Relaxed structures from a DFT study of one Pd atom on free-standing monolayer h-BN with a Stone-Wales defect

They can include metastable forms and reference structures, such as a clean host or a free molecule. Learned potentials proposed many of the starting structures, and made any amorphous part.

A slab (B36N36Pd), relaxed in r2SCAN+rVV10:
73
Lattice="14.9964 0 0 -7.4982 12.9873 0 0 0 14" pbc="T T F"
N 6.791 10.255 5.808
B 5.55 11.007 5.872
B 6.841 8.864 6.025
N 4.301 10.352 6.005
B 7.947 11.088 6.039
N 5.668 12.442 5.971
B 7.116 12.555 6.138
B 11.989 0.273 6.243
N 5.587 8.186 6.173
N 8.125 8.22 6.191
B 4.337 8.929 6.191
N -5.717 10.475 6.232
B 3.104 11.14 6.196
B 9.341 9.006 6.267
N 3.177 12.588 6.262
B 9.421 0.328 6.435
B 8.155 6.793 6.388
N -4.396 8.297 6.441
N 1.843 10.454 6.363
N 12.036 1.725 6.499
N 9.461 1.767 6.539
N 6.903 6.085 6.509
N 9.416 6.086 6.494
B 5.634 6.793 6.477
B 10.644 6.84 6.524
N 3.099 8.271 6.468
B 1.853 9.017 6.5
B -3.174 9.061 6.527
N -3.218 10.523 6.522
N -0.676 10.493 6.541
B 0.595 11.188 6.464
B -4.501 11.261 6.479
N 0.63 12.628 6.49
B 6.866 0.362 6.629
B 8.195 2.49 6.643
B 10.747 2.46 6.553
N 8.189 3.932 6.644
N 10.714 3.914 6.613
B 9.446 4.64 6.581
N -1.913 8.336 6.644
B -0.66 9.051 6.622
B -1.942 11.221 6.569
N -1.929 12.663 6.65
N 0.277 0.668 6.66
N 6.918 1.798 6.725
B 13.284 2.465 6.735
B 6.928 4.658 6.688
B 11.949 4.658 6.71
N -3.095 6.119 6.672
B -1.878 6.888 6.746
N 0.6 8.329 6.684
N -4.524 12.728 6.699
B 4.301 0.405 6.804
N 4.396 6.133 6.765
B 3.141 6.869 6.759
N -0.338 1.929 6.902
B 5.675 2.526 6.899
N -1.781 3.936 6.865
N 5.678 3.969 6.898
N -0.625 6.185 6.939
B 0.628 6.904 6.898
B 1.764 0.615 7.016
N 4.408 1.837 7.038
B 4.435 4.721 6.997
N 1.899 6.208 7.028
B -0.589 4.749 7.072
B 3.224 2.622 7.307
B 0.764 2.725 7.324
N 3.199 4.06 7.288
B 1.942 4.801 7.276
N 0.678 4.128 7.381
N 1.978 1.968 7.461
Pd 8.032 12.036 8.192

A slab (B36N36Pd), relaxed in r2SCAN+rVV10:
73
Lattice="14.9964 0 0 -7.4982 12.9873 0 0 0 14" pbc="T T F"
Pd -4.427 12.97 5.654
N 6.783 10.251 6.678
B 5.543 11.007 6.797
B 6.83 8.856 6.907
N 4.293 10.352 6.923
B 7.93 11.068 6.935
N 5.672 12.435 6.959
N 5.577 8.183 7.066
N 8.112 8.212 7.085
B 4.326 8.927 7.096
B 3.095 11.137 7.137
B 7.116 12.545 7.138
B 11.983 0.268 7.225
B 9.323 8.998 7.187
N -5.753 10.465 7.165
N 3.172 12.584 7.224
B 8.145 6.786 7.298
N 1.833 10.452 7.301
B 9.413 0.323 7.399
N 6.893 6.082 7.42
N 9.406 6.081 7.418
B 5.625 6.793 7.385
N -4.411 8.293 7.371
N 3.088 8.269 7.38
B 1.841 9.015 7.425
B -4.527 11.249 7.386
B 0.584 11.184 7.419
N 12.025 1.715 7.484
N 9.451 1.762 7.501
B 10.738 2.454 7.521
B 9.437 4.635 7.521
B 10.633 6.835 7.457
B -3.189 9.058 7.473
N -3.234 10.516 7.477
N -0.688 10.489 7.499
B -1.956 11.215 7.535
N 0.621 12.623 7.454
B 6.856 0.357 7.594
B 8.186 2.487 7.595
N 8.18 3.928 7.582
N 10.704 3.908 7.569
B 6.921 4.657 7.617
N -3.107 6.113 7.616
N -1.927 8.332 7.588
N 0.589 8.326 7.613
B -0.673 9.048 7.567
N -1.937 12.656 7.624
B 4.293 0.416 7.722
N 0.271 0.625 7.687
N 6.909 1.795 7.676
B 13.277 2.449 7.735
B 11.94 4.651 7.668
N 4.389 6.137 7.684
B -1.891 6.885 7.69
B 3.131 6.869 7.676
N -4.572 12.717 7.735
B 5.669 2.53 7.842
N -1.792 3.928 7.835
N 5.671 3.973 7.834
B 0.616 6.902 7.827
B 1.743 0.67 7.885
N -0.362 1.897 7.941
B 4.43 4.728 7.929
N -0.637 6.184 7.877
N 1.889 6.208 7.949
N 4.402 1.847 7.977
B -0.602 4.747 8.023
B 3.223 2.639 8.228
N 3.194 4.072 8.224
B 1.931 4.803 8.204
N 1.973 1.992 8.346
B 0.742 2.726 8.276
N 0.667 4.13 8.317

A slab (B36N36Pd), relaxed in r2SCAN+rVV10:
73
Lattice="14.9964 0 0 -7.4982 12.9873 0 0 0 14" pbc="T T F"
Pd -6.905 12.108 5.338
B 7.017 12.762 6.902
B 8.061 10.934 6.985
N 5.603 12.481 7.14
N 6.82 10.307 7.362
B 5.568 11.051 7.355
B 11.943 0.292 7.512
N -5.673 10.428 7.51
N 3.153 12.597 7.646
N 0.272 0.602 7.747
N 4.343 10.395 7.683
B -4.479 11.238 7.709
B 3.113 11.154 7.729
B 9.4 0.337 7.786
N 12.004 1.736 7.764
N 8.131 8.246 7.832
B 6.862 8.932 7.754
B 9.365 8.99 7.76
B 6.854 0.363 7.934
N 9.438 1.778 7.855
B 10.724 2.47 7.872
N -4.376 8.284 7.912
B -3.154 9.048 7.927
B 4.368 8.983 7.946
N -3.2 10.508 7.851
N 1.855 10.46 7.897
B -1.932 11.21 7.904
B 0.601 11.187 7.896
N 0.618 12.628 7.85
N -4.539 12.712 7.855
N -1.936 12.655 7.923
B 4.289 0.395 8.012
B 1.752 0.627 8
N 6.904 1.801 8.026
B 13.266 2.436 8.031
B 8.178 2.499 7.986
N 10.7 3.916 7.993
B 9.437 4.646 8.026
N 9.415 6.094 8.015
B 8.157 6.814 8.001
B 10.653 6.831 8.003
N 5.622 8.258 7.997
N -0.666 10.484 7.95
N 8.177 3.94 8.065
B 11.946 4.643 8.091
N -3.088 6.105 8.091
N 6.909 6.108 8.14
N -1.897 8.322 8.056
B -0.647 9.043 8.062
B 1.866 9.028 8.079
N -0.383 1.842 8.207
N 4.395 1.826 8.245
B 5.662 2.525 8.199
N -1.787 3.91 8.199
B 6.924 4.668 8.177
B 5.653 6.836 8.179
B -1.868 6.872 8.157
N 0.611 8.324 8.181
N 3.122 8.303 8.15
N 5.669 3.967 8.302
N -0.62 6.162 8.333
B 3.149 6.881 8.349
B -0.595 4.717 8.412
B 4.431 4.717 8.439
N 4.406 6.151 8.362
B 0.63 6.889 8.35
N 1.96 1.931 8.536
B 3.206 2.598 8.502
B 0.731 2.662 8.544
N 1.897 6.189 8.487
N 3.185 4.031 8.608
B 1.927 4.762 8.622
N 0.667 4.07 8.662

A slab (B36N36Pd), relaxed in r2SCAN+rVV10:
73
Lattice="14.9964 0 0 -7.4982 12.9873 0 0 0 14" pbc="T T F"
N 0.654 4.069 5.338
N 3.172 4.03 5.387
B 1.913 4.762 5.374
N 1.947 1.93 5.464
B 3.193 2.597 5.496
B 0.717 2.662 5.458
N 1.884 6.189 5.506
B -0.608 4.716 5.588
B 4.418 4.716 5.554
N 4.394 6.15 5.629
B 0.617 6.889 5.645
B 3.136 6.88 5.643
N 5.656 3.966 5.691
N -0.633 6.162 5.664
N -0.395 1.843 5.797
N 4.382 1.826 5.753
B 5.649 2.524 5.798
N -1.801 3.91 5.802
B 6.911 4.667 5.817
B 5.64 6.836 5.814
B -1.881 6.871 5.841
N 0.597 8.323 5.814
N 3.109 8.303 5.843
N 8.164 3.939 5.931
B 11.933 4.642 5.91
N -3.101 6.104 5.909
N 6.896 6.108 5.853
N -1.91 8.321 5.942
B -0.66 9.042 5.936
B 1.853 9.028 5.916
B 4.276 0.395 5.987
B 1.74 0.626 6
N 6.891 1.8 5.972
B 13.253 2.435 5.972
B 8.165 2.499 6.012
N 10.687 3.916 6.007
B 9.424 4.645 5.971
N 9.402 6.093 5.982
B 8.144 6.813 5.995
B 10.64 6.83 5.996
N 5.609 8.257 5.999
B 4.355 8.983 6.05
N -0.679 10.484 6.048
B 6.84 0.362 6.065
N 9.425 1.777 6.145
B 10.711 2.469 6.129
N -4.389 8.283 6.087
B -3.167 9.047 6.071
N -3.213 10.507 6.148
N 1.842 10.459 6.101
B -1.945 11.21 6.095
B 0.587 11.186 6.103
N 0.605 12.627 6.149
N -4.552 12.712 6.145
N -1.949 12.655 6.076
B 9.387 0.336 6.214
N 11.991 1.735 6.239
N 8.118 8.245 6.166
B 6.849 8.931 6.246
B 9.352 8.989 6.239
N 0.259 0.601 6.255
N 4.33 10.394 6.318
B -4.492 11.237 6.291
B 3.1 11.153 6.271
N 3.14 12.596 6.355
B 11.93 0.291 6.49
N -5.686 10.427 6.489
N 6.806 10.304 6.643
B 5.555 11.05 6.648
N 5.59 12.479 6.863
B 8.048 10.933 7.015
B 7.005 12.759 7.098
Pd -6.916 12.107 8.662

A slab (B36N36Pd), relaxed in r2SCAN+rVV10:
73
Lattice="14.9964 0 0 -7.4982 12.9873 0 0 0 14" pbc="T T F"
Pd 1.86 1.793 5.912
B 1.874 0.344 7.977
B 4.377 0.358 8.046
B 14.366 0.358 8.049
N -0.634 1.801 8.037
N 1.874 1.804 8.032
N 4.381 1.802 8.033
B 0.61 2.534 7.977
B 3.138 2.534 7.977
B 5.627 2.525 8.049
N -1.877 3.969 8.05
N 0.622 3.977 8.033
N 3.125 3.977 8.032
N 5.624 3.969 8.048
B 1.874 4.695 8.045
B 4.375 4.694 8.049
N -6.881 12.62 8.037
N -4.369 12.62 8.034
B 6.874 0.36 8.073
B 9.372 0.361 8.081
B 11.869 0.36 8.076
N 6.875 1.803 8.066
N 9.372 1.804 8.075
N 11.868 1.804 8.069
B 8.123 2.526 8.069
B 10.62 2.526 8.071
B 13.117 2.525 8.052
N 8.123 3.969 8.065
N 10.621 3.969 8.065
B -0.628 4.694 8.05
B 6.873 4.69 8.06
B 9.372 4.69 8.065
B 11.871 4.69 8.061
N -3.126 6.133 8.065
N -0.627 6.136 8.067
N 1.874 6.136 8.068
N 4.374 6.136 8.066
N 6.873 6.133 8.065
N 9.372 6.133 8.064
B -1.876 6.855 8.07
B 0.623 6.856 8.073
B 3.124 6.856 8.073
B 5.623 6.855 8.069
B 8.122 6.854 8.065
B 10.621 6.854 8.066
N -4.375 8.297 8.065
N -1.875 8.298 8.075
N 0.624 8.299 8.082
N 3.123 8.299 8.082
N 5.622 8.298 8.075
N 8.122 8.297 8.065
B -3.125 9.018 8.07
B -0.626 9.019 8.08
B 1.874 9.02 8.085
B 4.373 9.019 8.081
B 6.872 9.018 8.071
B 9.372 9.019 8.061
N -5.625 10.461 8.05
N -3.123 10.46 8.067
N -0.625 10.462 8.082
N 1.874 10.462 8.088
N 4.372 10.462 8.083
N 6.87 10.46 8.069
B -4.373 11.18 8.051
B -1.874 11.182 8.074
B 0.624 11.183 8.085
B 3.123 11.183 8.086
B 5.621 11.182 8.076
B 8.12 11.18 8.052
N -1.873 12.625 8.069
N 0.625 12.626 8.082
N 3.122 12.626 8.083
N 5.62 12.625 8.072

A slab (B36N36Pd), relaxed in r2SCAN+rVV10:
73
Lattice="14.9964 0 0 -7.4982 12.9873 0 0 0 14" pbc="T T F"
Pd -0.63 1.803 5.911
B 14.37 0.344 7.975
B 1.878 0.358 8.045
B 11.867 0.358 8.044
N -0.626 1.804 8.03
N 1.882 1.801 8.032
N 11.862 1.801 8.03
B 0.638 2.534 7.975
B 3.127 2.525 8.049
B 10.617 2.525 8.046
B 13.107 2.534 7.973
N -1.878 3.977 8.029
N 0.626 3.977 8.031
N 3.124 3.969 8.047
N 10.62 3.969 8.045
B -0.626 4.695 8.044
B 1.875 4.694 8.049
B 11.869 4.694 8.046
N 6.872 10.461 8.048
B 5.62 11.18 8.049
B 8.124 11.18 8.049
N -6.868 12.62 8.032
N 5.616 12.62 8.032
B 4.375 0.36 8.073
B 6.872 0.361 8.08
B 9.37 0.36 8.072
N 4.376 1.803 8.065
N 6.872 1.804 8.072
N 9.369 1.803 8.064
B 5.624 2.526 8.067
B 8.121 2.526 8.066
N 5.623 3.969 8.061
N 8.121 3.969 8.06
B 4.373 4.69 8.058
B 6.872 4.69 8.061
B 9.371 4.69 8.055
N -3.126 6.136 8.063
N -0.626 6.136 8.068
N 1.874 6.136 8.067
N 4.373 6.133 8.063
N 6.872 6.133 8.06
N 9.371 6.133 8.06
B -1.876 6.856 8.072
B 0.624 6.856 8.074
B 3.124 6.855 8.07
B 5.623 6.854 8.063
B 8.122 6.854 8.061
B 10.621 6.855 8.066
N -4.375 8.298 8.073
N -1.876 8.299 8.082
N 0.624 8.299 8.084
N 3.123 8.298 8.077
N 5.622 8.297 8.064
N 8.122 8.297 8.062
B -3.125 9.019 8.08
B -0.626 9.019 8.086
B 1.873 9.019 8.083
B 4.372 9.018 8.07
B 6.872 9.018 8.058
B 9.372 9.018 8.067
N -5.623 10.46 8.065
N -3.125 10.462 8.082
N -0.626 10.462 8.089
N 1.872 10.462 8.084
N 4.371 10.46 8.067
B -4.374 11.182 8.073
B -1.875 11.183 8.086
B 0.623 11.183 8.087
B 3.122 11.182 8.075
N -4.372 12.625 8.068
N -1.875 12.626 8.082
N 0.623 12.626 8.082
N 3.12 12.625 8.069

A slab (B36N36Pd), relaxed in r2SCAN+rVV10:
73
Lattice="14.9964 0 0 -7.4982 12.9873 0 0 0 14" pbc="T T F"
Pd -1.876 3.966 5.915
N -0.619 1.797 8.034
N 11.865 1.798 8.035
B 0.628 2.523 8.045
B 10.617 2.523 8.047
B 13.121 2.509 7.978
N -1.875 3.968 8.034
N 0.632 3.966 8.033
N 10.613 3.966 8.035
B -0.612 4.698 7.976
B 1.878 4.689 8.049
B 11.857 4.698 7.978
N -3.127 6.141 8.033
N -0.624 6.141 8.032
N 1.875 6.133 8.047
N 9.371 6.133 8.049
B -1.876 6.859 8.045
B 0.626 6.858 8.049
B 10.62 6.858 8.05
N 5.623 12.625 8.049
B 1.875 0.359 8.072
B 4.373 0.36 8.083
B 6.872 0.36 8.084
B 9.37 0.359 8.074
B 11.869 0.357 8.051
B 14.373 0.357 8.05
N 1.877 1.802 8.068
N 4.374 1.803 8.08
N 6.871 1.803 8.081
N 9.369 1.802 8.07
B 3.125 2.525 8.072
B 5.623 2.525 8.079
B 8.12 2.525 8.074
N 3.126 3.968 8.065
N 5.623 3.968 8.074
N 8.119 3.968 8.067
B 4.374 4.69 8.068
B 6.871 4.69 8.069
B 9.368 4.689 8.051
N 4.373 6.133 8.063
N 6.872 6.133 8.064
B 3.124 6.854 8.059
B 5.623 6.854 8.064
B 8.122 6.854 8.06
N -4.376 8.3 8.066
N -1.876 8.301 8.068
N 0.625 8.3 8.065
N 3.124 8.298 8.064
N 5.623 8.297 8.064
N 8.122 8.298 8.064
B -3.126 9.021 8.072
B -0.625 9.021 8.072
B 1.874 9.02 8.069
B 4.373 9.019 8.065
B 6.872 9.019 8.065
B 9.371 9.02 8.069
N -5.625 10.462 8.073
N -3.125 10.463 8.08
N -0.626 10.463 8.08
N 1.873 10.462 8.074
N 4.373 10.461 8.065
N 6.872 10.461 8.064
B -4.375 11.183 8.078
B -1.876 11.184 8.083
B 0.624 11.183 8.08
B 3.123 11.182 8.07
B 5.623 11.183 8.06
B 8.122 11.182 8.069
N -6.873 12.624 8.066
N -4.374 12.626 8.08
N -1.876 12.626 8.085
N 0.623 12.626 8.081
N 3.121 12.624 8.068

A slab (B36N36Pd), relaxed in r2SCAN+rVV10:
73
Lattice="14.9964 0 0 -7.4982 12.9873 0 0 0 14" pbc="T T F"
Pd -1.486 3.722 5.686
N 6.783 10.254 6.633
B 5.543 11.012 6.749
B 6.828 8.86 6.855
N 4.29 10.355 6.865
B 7.928 11.074 6.894
N 5.674 12.439 6.914
N 5.573 8.185 7.003
N 8.11 8.219 7.037
B 4.323 8.929 7.032
B 9.32 9.01 7.148
N -5.751 10.481 7.134
B 3.09 11.138 7.077
B 7.123 12.547 7.086
B 11.977 0.266 7.173
B 8.142 6.791 7.24
N 1.826 10.454 7.236
N 3.164 12.582 7.167
B 9.406 0.323 7.343
B 5.621 6.793 7.316
N -4.417 8.302 7.332
N 3.083 8.27 7.311
N 12.012 1.707 7.429
N 6.889 6.083 7.353
N 9.402 6.084 7.358
B 10.627 6.842 7.404
B 1.836 9.018 7.362
B -3.197 9.066 7.434
N -3.247 10.528 7.443
N -0.697 10.495 7.44
B 0.577 11.187 7.356
B -4.537 11.264 7.401
N 0.612 12.625 7.393
B 6.849 0.36 7.537
N 9.445 1.761 7.451
B 8.181 2.488 7.54
B 10.733 2.451 7.467
N 8.174 3.929 7.522
N 10.695 3.908 7.509
B 9.432 4.637 7.461
N -1.933 8.341 7.546
B -0.679 9.054 7.516
B -1.966 11.221 7.485
N 0.296 0.624 7.621
N 6.904 1.795 7.624
B 13.296 2.436 7.588
B 6.916 4.657 7.55
B 11.928 4.661 7.568
N -3.112 6.124 7.554
N 4.384 6.136 7.611
B -1.894 6.893 7.643
B 3.126 6.868 7.608
N 0.584 8.332 7.559
N -4.559 12.728 7.64
N -1.951 12.662 7.569
B 4.281 0.405 7.726
B 1.765 0.656 7.85
B 5.664 2.528 7.785
N -1.791 3.936 7.781
N 5.666 3.971 7.766
N -0.638 6.195 7.834
B 0.615 6.909 7.776
N 4.398 1.84 7.927
N -0.347 1.881 7.909
B 4.426 4.727 7.863
B -0.581 4.756 7.949
N 1.886 6.208 7.89
B 3.222 2.636 8.182
N 3.194 4.071 8.171
B 1.931 4.803 8.157
N 1.98 1.983 8.314
B 0.746 2.717 8.252
N 0.672 4.127 8.29

A slab (B36N36Pd), relaxed in r2SCAN+rVV10:
73
Lattice="14.9964 0 0 -7.4982 12.9873 0 0 0 14" pbc="T T F"
Pd 12.157 1.818 5.54
N 6.787 10.249 6.786
B 5.544 11.003 6.895
B 6.828 8.856 7.002
N 4.286 10.352 6.987
N 5.571 8.182 7.134
B 7.927 11.068 7.07
N 5.68 12.423 7.08
N 8.109 8.216 7.199
B 4.319 8.926 7.156
B 3.084 11.137 7.201
B 11.974 0.267 7.257
B 9.318 9.005 7.322
N -5.753 10.476 7.311
B 7.119 12.54 7.267
N 3.153 12.579 7.29
B 8.139 6.789 7.403
N 3.078 8.268 7.435
N 1.82 10.451 7.365
B 9.4 0.321 7.479
N 6.886 6.082 7.499
N 9.398 6.085 7.541
B 5.617 6.791 7.45
N -4.42 8.298 7.513
B 1.831 9.015 7.492
B 0.572 11.184 7.496
N 0.606 12.623 7.536
N 12.019 1.715 7.647
N 9.437 1.76 7.597
B 10.717 2.465 7.603
B 9.428 4.64 7.634
B 10.624 6.839 7.593
B -3.201 9.063 7.608
N -3.251 10.525 7.613
N -0.702 10.493 7.589
B -1.971 11.219 7.644
B -4.541 11.261 7.575
B 6.843 0.358 7.686
B 8.176 2.487 7.688
N 8.171 3.929 7.675
N 10.694 3.918 7.694
B 6.912 4.656 7.696
N 4.379 6.135 7.74
B 3.122 6.868 7.737
N -1.937 8.338 7.711
N 0.579 8.329 7.697
B -0.683 9.051 7.666
N -1.957 12.661 7.724
N 0.285 0.624 7.799
N 6.899 1.794 7.77
B 13.296 2.459 7.831
B 11.933 4.656 7.8
N -3.115 6.119 7.755
B -1.899 6.89 7.817
N -4.566 12.726 7.808
B 4.275 0.404 7.884
B 5.659 2.527 7.929
N 5.661 3.97 7.904
B 0.609 6.905 7.92
B 1.757 0.656 8.016
N -1.793 3.937 7.957
B 4.422 4.728 7.996
N -0.642 6.19 7.994
N 1.883 6.21 8.027
N 4.394 1.84 8.075
N -0.352 1.893 8.064
B -0.604 4.753 8.139
B 3.219 2.639 8.323
N 3.189 4.073 8.303
B 1.927 4.806 8.291
B 0.747 2.725 8.393
N 0.667 4.132 8.425
N 1.976 1.989 8.46

A slab (B36N36Pd), relaxed in r2SCAN+rVV10:
73
Lattice="14.9964 0 0 -7.4982 12.9873 0 0 0 14" pbc="T T F"
Pd 6.281 12.884 5.296
N 6.784 10.246 7.082
B 5.541 10.997 7.141
B 6.829 8.861 7.342
N 4.29 10.353 7.315
B 7.939 11.077 7.257
N 5.662 12.444 7.274
B 7.162 12.582 7.323
B 11.961 0.284 7.548
N 5.576 8.19 7.512
N 8.112 8.219 7.512
B 4.325 8.931 7.523
N -5.744 10.481 7.523
B 3.089 11.139 7.509
B 9.324 9.009 7.582
N 3.16 12.588 7.568
B 8.143 6.793 7.721
N 1.828 10.455 7.683
B 9.401 0.328 7.75
N 12.018 1.72 7.834
N 6.891 6.087 7.847
N 9.403 6.085 7.823
B 5.623 6.798 7.82
N -4.413 8.298 7.764
N 3.086 8.275 7.805
B 1.837 9.018 7.828
N -3.244 10.525 7.85
B 0.577 11.187 7.785
B -4.532 11.264 7.795
N 0.611 12.627 7.807
B 6.846 0.361 7.95
N 9.445 1.765 7.86
B 10.733 2.458 7.884
N 10.7 3.911 7.946
B 9.434 4.639 7.912
B 10.631 6.838 7.852
B -3.193 9.063 7.853
B -0.678 9.051 7.948
N -0.695 10.493 7.866
B -1.965 11.22 7.898
N 0.299 0.617 8.006
N 6.903 1.797 8.044
B 8.18 2.49 7.966
N 8.175 3.931 7.972
B 6.916 4.659 8.019
B 11.939 4.65 8.04
N -3.109 6.114 7.997
N -1.931 8.336 7.969
N 0.584 8.33 8.009
N -4.559 12.727 8.034
N -1.952 12.662 7.976
B 4.278 0.404 8.13
B 13.283 2.443 8.078
N 4.385 6.14 8.104
B -1.893 6.886 8.071
B 3.128 6.872 8.094
B 1.756 0.653 8.24
B 5.662 2.527 8.215
N -1.791 3.924 8.192
N 5.665 3.971 8.222
B 0.612 6.903 8.22
N 4.396 1.838 8.341
N -0.355 1.886 8.27
B 4.425 4.726 8.325
N -0.64 6.183 8.258
N 1.884 6.208 8.349
B -0.604 4.743 8.39
B 3.216 2.632 8.593
B 0.742 2.714 8.628
N 3.188 4.067 8.601
B 1.925 4.798 8.585
N 1.972 1.981 8.704
N 0.664 4.121 8.682

A slab (B36N36Pd), relaxed in r2SCAN+rVV10:
73
Lattice="14.9964 0 0 -7.4982 12.9873 0 0 0 14" pbc="T T F"
N 6.789 10.265 5.494
B 5.547 11.019 5.609
B 6.833 8.864 5.677
N 4.293 10.361 5.692
N 5.576 8.185 5.794
B 4.325 8.93 5.828
B 7.928 11.075 5.811
N 5.673 12.44 5.817
N 8.113 8.216 5.867
B 3.094 11.141 5.921
B 9.321 9.002 6.007
N -5.753 10.469 6.02
B 7.112 12.543 6.05
N 3.17 12.585 6.044
B 11.982 0.27 6.073
B 5.621 6.79 6.097
B 8.143 6.787 6.065
N 3.083 8.268 6.09
N 1.829 10.454 6.066
B 9.411 0.324 6.217
N 6.889 6.079 6.153
N 9.402 6.081 6.211
N -4.415 8.294 6.201
B 1.837 9.015 6.162
B 0.582 11.185 6.206
N 12.021 1.715 6.344
N 9.449 1.762 6.326
B 9.434 4.636 6.319
B 10.629 6.835 6.27
B -0.676 9.048 6.344
B -3.192 9.056 6.303
N -3.236 10.514 6.335
N -0.691 10.491 6.29
B -4.536 11.235 6.349
N 0.619 12.624 6.263
B 6.856 0.357 6.408
B 8.183 2.487 6.398
B 10.735 2.454 6.357
N 8.175 3.928 6.364
N 10.699 3.909 6.394
B 6.915 4.656 6.364
N -3.112 6.114 6.431
N 4.382 6.131 6.376
B 3.126 6.865 6.375
N -1.928 8.332 6.388
N 0.586 8.326 6.357
B -1.96 11.214 6.359
N -1.941 12.657 6.449
N 6.906 1.794 6.484
B 11.936 4.652 6.492
B -1.893 6.884 6.485
N -4.545 12.729 6.527
B 4.303 0.408 6.623
N 0.253 0.616 6.626
B 13.273 2.45 6.6
B 5.664 2.53 6.626
N 5.664 3.971 6.572
B 4.422 4.726 6.643
B 0.614 6.901 6.567
N -1.796 3.931 6.668
N -0.638 6.184 6.65
N 1.887 6.206 6.662
N 4.398 1.844 6.789
N -0.371 1.899 6.833
B -0.603 4.75 6.818
B 1.73 0.627 6.901
B 1.93 4.806 6.943
B 3.214 2.64 7.03
N 3.19 4.074 6.955
B 0.744 2.733 7.126
N 0.67 4.138 7.102
N 1.973 2.002 7.23
Pd -5.106 12.215 8.506

A slab (B36N36Pd), relaxed in r2SCAN+rVV10:
73
Lattice="14.9964 0 0 -7.4982 12.9873 0 0 0 14" pbc="T T F"
N 6.783 10.26 5.357
B 5.544 11.018 5.482
B 6.827 8.864 5.57
N 4.293 10.361 5.591
B 7.932 11.077 5.597
N 5.573 8.188 5.709
N 8.109 8.222 5.749
B 4.322 8.931 5.735
N 5.678 12.447 5.658
N -5.749 10.484 5.84
B 3.09 11.141 5.795
B 7.127 12.553 5.798
B 11.975 0.275 5.914
B 8.139 6.792 5.948
B 9.32 9.01 5.857
N 1.826 10.454 5.938
N 3.165 12.585 5.891
N 6.886 6.084 6.049
B 5.617 6.792 6.003
N -4.419 8.301 6.038
N 3.08 8.268 5.99
B 1.833 9.014 6.043
B 9.404 0.325 6.055
N 9.398 6.086 6.075
B 10.625 6.84 6.116
B -3.197 9.063 6.131
N -3.247 10.527 6.146
N -0.697 10.492 6.136
B 0.577 11.185 6.059
B -4.534 11.265 6.111
N 0.612 12.624 6.103
B 6.849 0.359 6.243
N 12 1.714 6.177
N 9.438 1.763 6.155
B 8.176 2.489 6.238
B 10.723 2.456 6.19
N 8.17 3.931 6.222
N 10.693 3.912 6.238
B 9.43 4.639 6.175
B 6.911 4.658 6.241
N -1.934 8.336 6.228
N 0.581 8.325 6.224
B -0.68 9.049 6.195
B -1.965 11.219 6.189
N 6.9 1.795 6.321
B 11.932 4.657 6.328
N -3.116 6.12 6.266
N 4.378 6.13 6.275
B -1.896 6.885 6.325
B 3.12 6.861 6.267
N -1.949 12.66 6.279
B 4.286 0.404 6.441
N 0.316 0.614 6.35
N 5.661 3.97 6.447
B 0.609 6.897 6.43
N -4.554 12.729 6.362
B 13.234 2.445 6.549
B 5.66 2.528 6.478
N -1.802 3.942 6.503
B 4.418 4.723 6.533
N -0.641 6.181 6.497
N 1.88 6.197 6.535
B 1.781 0.658 6.597
N 4.397 1.839 6.635
N -0.353 1.851 6.711
B -0.606 4.745 6.669
N 3.188 4.067 6.848
B 1.922 4.795 6.821
B 3.221 2.633 6.905
N 0.665 4.123 6.978
N 1.987 1.975 7.101
B 0.745 2.711 7.082
Pd 13.855 1.964 8.643

A slab (B36N36Pd), relaxed in r2SCAN+rVV10:
73
Lattice="14.9964 0 0 -7.4982 12.9873 0 0 0 14" pbc="T T F"
B 6.873 0.357 5.928
B 9.37 0.357 5.927
N 4.374 1.801 5.946
N 6.872 1.8 5.924
N 9.371 1.8 5.925
N 11.869 1.801 5.948
B 0.623 2.526 5.949
B 3.124 2.525 5.941
B 5.623 2.522 5.926
B 8.122 2.522 5.92
B 10.621 2.522 5.929
B 13.119 2.525 5.944
N -1.877 3.967 5.916
N 0.623 3.968 5.91
N 3.124 3.967 5.91
N 5.623 3.965 5.913
N 8.122 3.965 5.917
N 10.621 3.965 5.919
B -0.627 4.688 5.904
B 1.874 4.688 5.901
B 4.373 4.687 5.906
B 6.872 4.686 5.915
B 9.371 4.686 5.919
B 11.87 4.687 5.913
N -3.126 6.129 5.911
N -0.626 6.13 5.893
N 1.873 6.13 5.888
N 4.372 6.129 5.901
N 6.872 6.129 5.922
N 9.371 6.129 5.927
B 5.622 6.85 5.918
B 10.621 6.85 5.926
B -1.876 6.851 5.904
B 0.623 6.851 5.89
B 3.123 6.851 5.896
B 8.122 6.85 5.937
N -4.374 8.292 5.943
N -1.875 8.293 5.912
N 0.623 8.294 5.895
N 3.122 8.293 5.904
N 5.62 8.292 5.934
B -3.125 9.014 5.934
B -0.626 9.015 5.907
B 1.873 9.015 5.903
B 4.371 9.014 5.926
N -3.123 10.457 5.948
N -0.626 10.458 5.918
N 1.872 10.458 5.915
N 4.37 10.457 5.941
B -1.874 11.179 5.935
B 0.623 11.18 5.918
B 3.121 11.179 5.93
N -1.873 12.622 5.94
N 0.623 12.623 5.923
N 3.12 12.622 5.937
B 1.887 0.366 6.042
B 4.376 0.357 5.959
B 11.867 0.357 5.957
B 14.356 0.366 6.041
N -0.629 1.809 5.97
N 1.875 1.809 5.97
N 8.122 8.292 5.964
B 6.87 9.012 5.965
B 9.373 9.012 5.969
N -5.619 10.452 5.997
N 6.865 10.452 5.994
B -4.371 11.177 5.979
B 5.618 11.177 5.974
N -6.875 12.623 5.994
N -4.367 12.62 5.989
N 5.613 12.62 5.985
B 8.121 11.163 6.053
Pd -6.876 12.638 8.112
